Relaxed surfaces of GeAs4S8 (F-43m)

Miller indices refer to the conventional cell with roughly a = 10.6 Å. A slab's termination, or an adsorbate's site, needn't be the most stable one. Unless it was free, the lattice is the bulk crystal's, which may come from another functional.

A (100) slab (8 As, 2 Ge and 16 S atoms), relaxed in RPBE:
26
Lattice="7.6445 0 0 0 7.6445 0 0 0 21.9254" pbc="T T F"
S 1.891 0 6.666
S 5.754 0 6.666
S 2.031 3.822 6.805
S 5.614 3.822 6.805
As 3.822 1.931 6.877
As 3.822 5.713 6.877
Ge 0 0 7.974
As 1.95 3.822 9.09
As 5.694 3.822 9.09
S 3.822 2.028 9.15
S 3.822 5.616 9.15
S 0 1.886 9.294
S 0 5.759 9.294
S 1.937 3.822 12.632
S 5.708 3.822 12.632
S 1.794 0 12.775
S 5.851 0 12.775
As 0 1.872 12.836
As 0 5.773 12.836
Ge 3.822 3.822 13.952
As 1.891 0 15.048
As 5.754 0 15.048
S 0 1.791 15.121
S 0 5.853 15.121
S 3.822 1.931 15.259
S 3.822 5.713 15.259

A (100) slab with H added as an adsorbate (8 As, 2 Ge, 1 H and 16 S atoms), relaxed in RPBE with the first 13 atoms held:
27
Lattice="7.6445 0 0 0 7.6445 0 0 0 21.9254" pbc="T T F"
S 1.891 0 5.416
S 5.754 0 5.416
As 3.822 1.931 5.627
S 2.031 3.822 5.555
S 5.614 3.822 5.555
As 3.822 5.713 5.627
Ge 0 0 6.724
As 1.95 3.822 7.84
As 5.694 3.822 7.84
S 3.822 2.028 7.9
S 3.822 5.616 7.9
S 0 1.886 8.044
S 0 5.759 8.044
S 5.845 3.971 11.808
S 1.905 3.638 11.961
As 7.224 5.704 12.091
As 0.586 1.767 12.263
S 5.706 7.563 12.298
S 2.21 0.039 12.485
Ge 3.84 3.991 13.278
S 7.583 5.735 14.441
As 6.038 0.217 14.506
S 0.028 1.884 14.495
S 3.977 2.055 14.726
As 1.9 7.123 14.67
S 3.581 5.645 15.003
H 4.642 2.747 15.683

A (100) slab with H added as an adsorbate (8 As, 2 Ge, 1 H and 16 S atoms), relaxed in RPBE with the first 13 atoms held:
27
Lattice="7.6445 0 0 0 7.6445 0 0 0 21.9254" pbc="T T F"
S 1.891 0 5.416
S 5.754 0 5.416
As 3.822 1.931 5.627
S 2.031 3.822 5.555
S 5.614 3.822 5.555
As 3.822 5.713 5.627
Ge 0 0 6.724
As 1.95 3.822 7.84
As 5.694 3.822 7.84
S 3.822 2.028 7.9
S 3.822 5.616 7.9
S 0 1.886 8.044
S 0 5.759 8.044
H 2.189 1.957 11.497
S 5.555 3.074 12.163
S 1.633 2.859 12.342
As 7.146 1.43 12.39
As 7.271 5.44 12.386
S 1.644 6.67 12.505
S 5.404 6.927 12.678
Ge 3.697 2.954 13.695
S 7.517 4.82 14.552
S 7.307 1.277 14.67
As 1.729 6.24 14.763
As 5.561 7.424 14.929
S 3.753 1.176 15.195
S 3.445 4.757 15.169

A (100) slab (8 As, 2 Ge and 16 S atoms), relaxed in RPBE with the first 13 atoms held:
26
Lattice="7.6445 0 0 0 7.6445 0 0 0 21.9254" pbc="T T F"
S 1.891 0 5.416
S 5.754 0 5.416
As 3.822 1.931 5.627
S 2.031 3.822 5.555
S 5.614 3.822 5.555
As 3.822 5.713 5.627
Ge 0 0 6.724
As 1.95 3.822 7.84
As 5.694 3.822 7.84
S 3.822 2.028 7.9
S 3.822 5.616 7.9
S 0 1.886 8.044
S 0 5.759 8.044
S 2.169 3.526 12.239
S 5.555 4.124 12.237
As 0.659 1.8 12.573
As 7.068 5.848 12.573
S 2.034 7.538 12.65
S 5.692 0.109 12.651
Ge 3.863 3.825 13.721
S 0.144 2.002 14.786
S 7.583 5.649 14.786
As 5.883 0.629 14.864
As 1.846 7.022 14.864
S 4.162 2.134 15.206
S 3.563 5.513 15.208

A (210) slab (20 As, 5 Ge and 40 S atoms), relaxed in r2SCAN+rVV10 with the first 25 atoms held:
65
Lattice="10.504 0 0 -5.252 11.7438 0 0 0 26.7289" pbc="T T F"
S 9.224 0.632 11.588
S 4.03 0.71 11.562
As 6.456 0.733 11.554
S 6.532 6.474 11.648
As -1.204 6.508 11.749
S 1.222 6.5 11.726
As 4.048 2.887 12.631
S 1.28 2.921 12.733
S 6.474 2.895 12.655
S -1.222 8.685 12.818
As 1.204 8.662 12.826
S 3.972 8.763 12.792
Ge 5.252 7.046 13.364
S 3.972 5.329 13.937
S -1.222 5.407 13.911
As 1.204 5.431 13.903
S 1.28 11.172 13.996
S -4.03 11.198 14.074
As 4.048 11.205 14.098
As -1.204 7.585 14.98
S 1.222 7.593 15.003
S 3.972 1.717 15.141
S 6.532 7.619 15.081
As 1.204 1.615 15.175
S 9.282 1.639 15.167
S 1.133 8.478 6.737
S -3.573 8.57 6.871
As 3.389 8.595 7.022
S 3.691 10.679 7.841
As -3.467 10.587 7.861
S -1.189 10.979 7.906
Ge -0.002 9.203 8.504
As 6.974 7.625 8.978
S -1.176 7.395 9.125
S 3.712 7.623 9.06
S 1.309 1.697 9.325
S 6.673 1.737 9.466
As 3.593 1.931 9.578
As 3.697 9.736 9.948
S -3.803 9.66 9.951
S 1.24 9.88 10.26
S -1.293 4.049 10.386
As 6.838 3.764 10.48
S 3.852 3.954 10.537
Ge -0.005 2.316 11.049
Ge 5.247 0.032 15.68
S 3.852 10.139 16.192
As -3.666 10.329 16.249
S -1.293 10.043 16.343
S 1.24 4.213 16.469
As 3.697 4.357 16.781
S 6.701 4.432 16.778
As 8.845 0.418 17.151
S 1.421 0.612 17.263
S 6.561 0.652 17.404
S -1.176 6.698 17.604
S 3.712 6.47 17.669
As 6.974 6.468 17.751
Ge -0.002 4.889 18.225
S -1.189 3.114 18.823
S 3.691 3.413 18.888
As 7.037 3.506 18.867
As 3.389 5.498 19.707
S 6.931 5.522 19.858
S 1.133 5.614 19.991

A (100) slab (8 As, 2 Ge and 16 S atoms), relaxed in r2SCAN+rVV10:
26
Lattice="7.4274 0 0 0 7.4274 0 0 0 21.7114" pbc="T T F"
S 1.832 0 6.859
S 5.595 0 6.859
As 3.714 1.905 7.044
S 1.942 3.714 7.003
S 5.486 3.714 7.003
As 3.714 5.523 7.044
Ge 0 0 8.13
S 3.714 1.934 9.316
As 1.917 3.714 9.3
As 5.511 3.714 9.3
S 3.714 5.493 9.316
S 0 1.81 9.463
S 0 5.617 9.463
S 1.904 3.714 12.249
S 5.524 3.714 12.249
S 1.78 0 12.396
S 5.648 0 12.396
As 0 1.797 12.411
As 0 5.631 12.411
Ge 3.714 3.714 13.581
As 1.809 0 14.667
As 5.619 0 14.667
S 0 1.772 14.708
S 0 5.655 14.708
S 3.714 1.881 14.852
S 3.714 5.546 14.852

A (320) slab (32 As, 8 Ge and 64 S atoms), relaxed in r2SCAN+rVV10 with the first 52 atoms held:
104
Lattice="10.504 0 0 -5.252 18.9363 0 0 0 27.6458" pbc="T T F"
S 6.532 5.472 11.32
S -1.222 14.804 11.299
As 1.204 14.78 11.304
S 3.972 14.884 11.283
As -1.204 5.493 11.425
S 1.222 5.488 11.401
Ge 5.252 13.11 11.638
As 4.048 1.791 11.851
S 6.474 1.795 11.875
S 1.28 1.812 11.956
S 3.972 11.335 11.993
S -1.222 11.416 11.977
As 1.204 11.44 11.972
S 3.972 7.601 12.74
S -1.222 7.521 12.756
As 1.204 7.496 12.761
S 1.28 17.125 12.777
S -4.03 17.141 12.857
As 4.048 17.146 12.881
Ge 5.252 5.827 13.095
As -1.204 13.444 13.308
S 1.222 13.449 13.332
S 3.972 4.052 13.45
S 9.282 4.133 13.433
As 1.204 4.157 13.429
S 6.532 13.465 13.413
As 1.204 0.213 14.217
S 9.282 0.237 14.212
S 3.972 0.318 14.196
S 1.28 9.842 14.233
As 4.048 9.863 14.338
S 6.474 9.858 14.314
Ge 0 17.48 14.551
As -1.204 6.161 14.764
S 1.222 6.165 14.789
S 6.532 6.181 14.869
S -1.28 15.705 14.906
As -4.048 15.81 14.885
S 4.03 15.786 14.89
S 1.28 2.558 15.69
S 4.03 11.891 15.669
As 6.456 11.866 15.674
S -1.28 11.971 15.653
As 4.048 2.579 15.795
S 6.474 2.574 15.77
Ge 0 10.196 16.008
S -4.03 17.819 16.245
As 4.048 17.814 16.221
S 4.03 8.502 16.347
As 6.456 8.527 16.342
S 1.28 17.835 16.326
S -1.28 8.422 16.363
S 1.118 8.24 6.642
S 6.924 8.236 6.815
As 3.373 8.275 6.956
As 6.997 10.101 8.097
S 3.693 10.206 8.098
S -1.217 10.48 8.169
S 1.198 1.142 8.395
S 6.794 1.155 8.54
Ge -0.012 8.638 8.51
As 3.472 1.184 8.727
As 7.004 7.009 8.743
S 3.669 6.992 8.81
S -1.169 6.754 8.875
S 9.179 3.269 9.832
As 6.783 3.041 9.864
S 3.881 3.109 9.878
S 6.637 12.714 9.894
As 3.664 8.942 10.022
S 6.698 8.871 10.018
As -1.531 12.796 10.115
S 1.299 12.777 10.052
Ge -0.026 1.476 10.218
S 1.223 9.046 10.347
As 1.575 18.847 10.423
S 3.95 18.589 10.548
S -1.388 18.77 10.511
S 3.864 4.536 17.135
S -1.302 4.717 17.098
As 6.827 4.459 17.222
S 6.475 14.26 17.299
Ge -0.026 2.894 17.428
As 3.721 10.511 17.531
S 6.551 10.53 17.594
As -1.588 14.364 17.624
S 1.446 14.435 17.628
S 9.179 1.101 17.814
S 3.881 1.261 17.768
As 6.783 1.329 17.781
S 1.385 10.592 17.752
S -1.583 16.315 18.836
S 4.083 16.552 18.77
As 3.472 3.186 18.919
As 1.752 16.297 18.903
S 6.794 3.214 19.105
Ge 5.24 14.668 19.136
S 1.198 3.228 19.251
S 4.035 12.827 19.477
S -1.559 13.1 19.548
As 1.745 13.205 19.549
As -1.879 15.031 20.69
S 1.672 15.071 20.831
S -4.134 15.066 21.004

A (110) slab (12 As, 3 Ge and 24 S atoms), relaxed in r2SCAN+rVV10 with the first 19 atoms held:
39
Lattice="7.4274 0 0 0 10.504 0 0 0 24.947" pbc="T T F"
S 0 4.03 10.487
As 0 6.456 10.463
S 0 9.224 10.57
S 3.714 3.972 10.664
S 3.714 9.282 10.746
As 3.714 1.204 10.771
S 1.986 1.222 12.474
S 5.441 1.222 12.474
Ge 3.714 5.252 12.474
S 1.904 6.532 12.474
S 5.524 6.532 12.474
As 2.011 9.3 12.474
As 5.417 9.3 12.474
As 3.714 1.204 14.176
S 3.714 9.282 14.201
S 3.714 3.972 14.283
S 0 9.224 14.377
S 0 4.03 14.46
As 0 6.456 14.484
S 0 9.304 6.945
S 0 3.716 7.089
As 0 7.03 7.281
As 1.587 3.7 8.724
As 5.84 3.7 8.724
Ge 0 0.023 8.797
S 1.841 1.316 8.76
S 5.587 1.316 8.76
S 1.667 6.631 8.778
S 5.761 6.631 8.778
Ge 0 0.023 16.15
S 1.841 1.316 16.187
S 5.587 1.316 16.187
As 1.587 3.7 16.223
As 5.84 3.7 16.223
S 1.667 6.631 16.169
S 5.761 6.631 16.169
As 0 7.03 17.666
S 0 3.716 17.858
S 0 9.304 18.002

A (111) slab (8 As, 2 Ge and 16 S atoms), relaxed in r2SCAN+rVV10 with the first 10 atoms held:
26
Lattice="7.4274 0 0 -3.7137 6.4324 0 0 0 25.0822" pbc="T T F"
S 0 4.288 11.151
S 1.81 1.045 11.329
S 5.618 1.045 11.329
S 3.714 4.343 11.329
Ge 0 0 12.068
As 3.714 2.144 13.014
S 0 0 14.284
S 3.714 0.149 14.395
S 1.986 3.142 14.395
S 5.441 3.142 14.395
As -0.217 4.414 7.099
S 3.555 2.235 8.008
S -0.113 2.385 8.109
S 1.592 5.338 8.109
S -1.85 5.356 8.498
As 2.025 3.119 9.19
As -1.729 3.392 9.94
As -0.089 6.233 9.94
As 2.005 1.154 15.808
As 5.424 1.157 15.809
As 3.717 4.119 15.808
S 3.714 2.144 17.214
Ge 0.005 4.285 17.333
S 0.002 2.163 17.459
S -1.835 5.348 17.451
S 1.841 5.349 17.459

A (100) slab (12 As, 3 Ge and 24 S atoms), relaxed in r2SCAN+rVV10 with the first 13 atoms held:
39
Lattice="7.4274 0 0 0 7.4274 0 0 0 26.9634" pbc="T T F"
S 1.904 3.714 12.202
S 5.524 3.714 12.202
S 1.728 0 12.26
S 5.7 0 12.26
As 0 1.703 12.278
As 0 5.725 12.278
Ge 3.714 3.714 13.482
As 1.703 0 14.686
As 5.725 0 14.686
S 0 1.728 14.703
S 0 5.7 14.703
S 3.714 1.904 14.761
S 3.714 5.524 14.761
S 1.83 0 6.903
S 5.597 0 6.903
S 1.956 3.714 7.025
S 5.472 3.714 7.025
As 3.714 1.923 7.071
As 3.714 5.504 7.071
Ge 0 0 8.158
S 3.714 1.94 9.355
As 1.941 3.714 9.355
As 5.487 3.714 9.355
S 3.714 5.488 9.355
S 0 1.816 9.489
S 0 5.611 9.489
S 1.816 0 17.475
S 5.611 0 17.475
As 3.714 1.941 17.608
S 1.94 3.714 17.608
S 5.488 3.714 17.608
As 3.714 5.487 17.608
Ge 0 0 18.806
S 3.714 1.956 19.939
As 1.923 3.714 19.893
As 5.504 3.714 19.893
S 3.714 5.472 19.939
S 0 1.83 20.06
S 0 5.597 20.06
